Relaxed crystal structures

KNaMoO4 (P3), relaxed in r2SCAN:
{"group": "P3", "cell": {"a": 5.908, "c": 7.563}, "sites": [["Na", "1a", 0, 0, 0], ["K", "1a", 0, 0, 0.5017], ["Mo", "1b", "1/3", "2/3", 0.2725], ["O", "1b", "1/3", "2/3", 0.504], ["K", "1b", "1/3", "2/3", 0.8409], ["Mo", "1c", "2/3", "1/3", 0.7109], ["O", "1c", "2/3", "1/3", 0.4782], ["Na", "1c", "2/3", "1/3", 0.1807], ["O", "3d", 0.2793, 0.3625, 0.1888], ["O", "3d", 0.855, 0.2004, 0.7948]]}

KNaMoO4 (P1), relaxed in r2SCAN:
{"group": "P1", "cell": {"a": 5.881, "b": 6.014, "c": 7.519, "alpha": 89.68, "beta": 91.68, "gamma": 121.03}, "sites": [["Na", "1a", 0, 0, 0], ["K", "1a", 0.0122, 0.0144, 0.4932], ["Mo", "1a", 0.3119, 0.6647, 0.2761], ["O", "1a", 0.332, 0.6613, 0.5081], ["K", "1a", 0.3598, 0.6763, 0.8435], ["Mo", "1a", 0.6837, 0.337, 0.7197], ["O", "1a", 0.5869, 0.2796, 0.4923], ["Na", "1a", 0.6234, 0.3139, 0.1858], ["O", "1a", 0.2466, 0.363, 0.19], ["O", "1a", 0.6144, 0.912, 0.1857], ["O", "1a", 0.0498, 0.713, 0.2038], ["O", "1a", 0.8919, 0.2142, 0.7774], ["O", "1a", 0.8507, 0.6722, 0.7734], ["O", "1a", 0.4049, 0.1782, 0.8566]]}

RbNaMoO4 (P3), relaxed in r2SCAN:
{"group": "P3", "cell": {"a": 5.988, "c": 7.801}, "sites": [["Rb", "1a", 0, 0, 0], ["Rb", "1b", "1/3", "2/3", 0.341], ["Na", "1a", 0, 0, 0.5021], ["Na", "1c", "2/3", "1/3", 0.7031], ["Mo", "1b", "1/3", "2/3", 0.7694], ["Mo", "1c", "2/3", "1/3", 0.2202], ["O", "1b", "1/3", "2/3", 0.9935], ["O", "1c", "2/3", "1/3", 0.994], ["O", "3d", 0.0799, 0.7118, 0.6903], ["O", "3d", 0.3478, 0.1644, 0.3005]]}

NaAgMoO4 (Cmcm), relaxed in r2SCAN:
{"group": "Cmcm", "cell": {"a": 6.117, "b": 9.544, "c": 7.12}, "sites": [["Na", "4a", 0, 0, 0], ["Ag", "4c", 0, 0.7055, 0.25], ["Mo", "4c", 0, 0.3566, 0.25], ["O", "8f", 0, 0.2477, 0.0483], ["O", "8g", 0.2352, 0.4652, 0.25]]}

NaAgMoO4 (I212121), relaxed in r2SCAN:
{"group": "I2_12_12_1", "cell": {"a": 8, "b": 8.412, "c": 7.022}, "sites": [["Na", "4a", 0.1462, 0, 0.25], ["Ag", "4b", 0.25, 0.5967, 0], ["Mo", "4c", 0, 0.25, 0.8698], ["O", "8d", 0.3204, 0.2166, 0.2729], ["O", "8d", 0.4701, 0.4201, 0.9852]]}

RbNaMoO4 (P21), relaxed in r2SCAN:
{"group": "P2_1", "cell": {"a": 5.685, "b": 7.908, "c": 6.327, "beta": 113.89}, "sites": [["Na", "2a", -0.0512, 0.993, 0.9116], ["Rb", "2a", 0.7297, 0.2514, 0.3566], ["Mo", "2a", 0.3835, 0.2831, 0.7286], ["O", "2a", 0.2933, 0.4377, 0.8809], ["O", "2a", 0.2173, 0.0952, 0.7322], ["O", "2a", 0.7247, 0.2603, 0.8556], ["O", "2a", 0.2853, 0.3511, 0.4377]]}

NaAgMoO4 (C2/c), relaxed in r2SCAN:
{"group": "C2/c", "cell": {"a": 6.575, "b": 10.503, "c": 7.015, "beta": 117.03}, "sites": [["Mo", "4e", 0, 0.122, 0.75], ["Na", "4e", 0, 0.4422, 0.75], ["Ag", "4e", 0, 0.7839, 0.75], ["O", "8f", 0.9695, 0.2264, 0.9357], ["O", "8f", 0.7588, 0.0233, 0.6223]]}

NaAgMoO4 (C2/m), relaxed in r2SCAN:
{"group": "C2/m", "cell": {"a": 11.377, "b": 7.102, "c": 5.639, "beta": 114.37}, "sites": [["Na", "4g", 0, 0.2344, 0], ["Ag", "4i", 0.3669, 0, 0.3022], ["Mo", "4i", 0.1867, 0, 0.6459], ["O", "4i", 0.1349, 0, 0.3041], ["O", "4i", 0.358, 0, 0.7915], ["O", "8j", 0.1266, 0.2016, 0.7452]]}
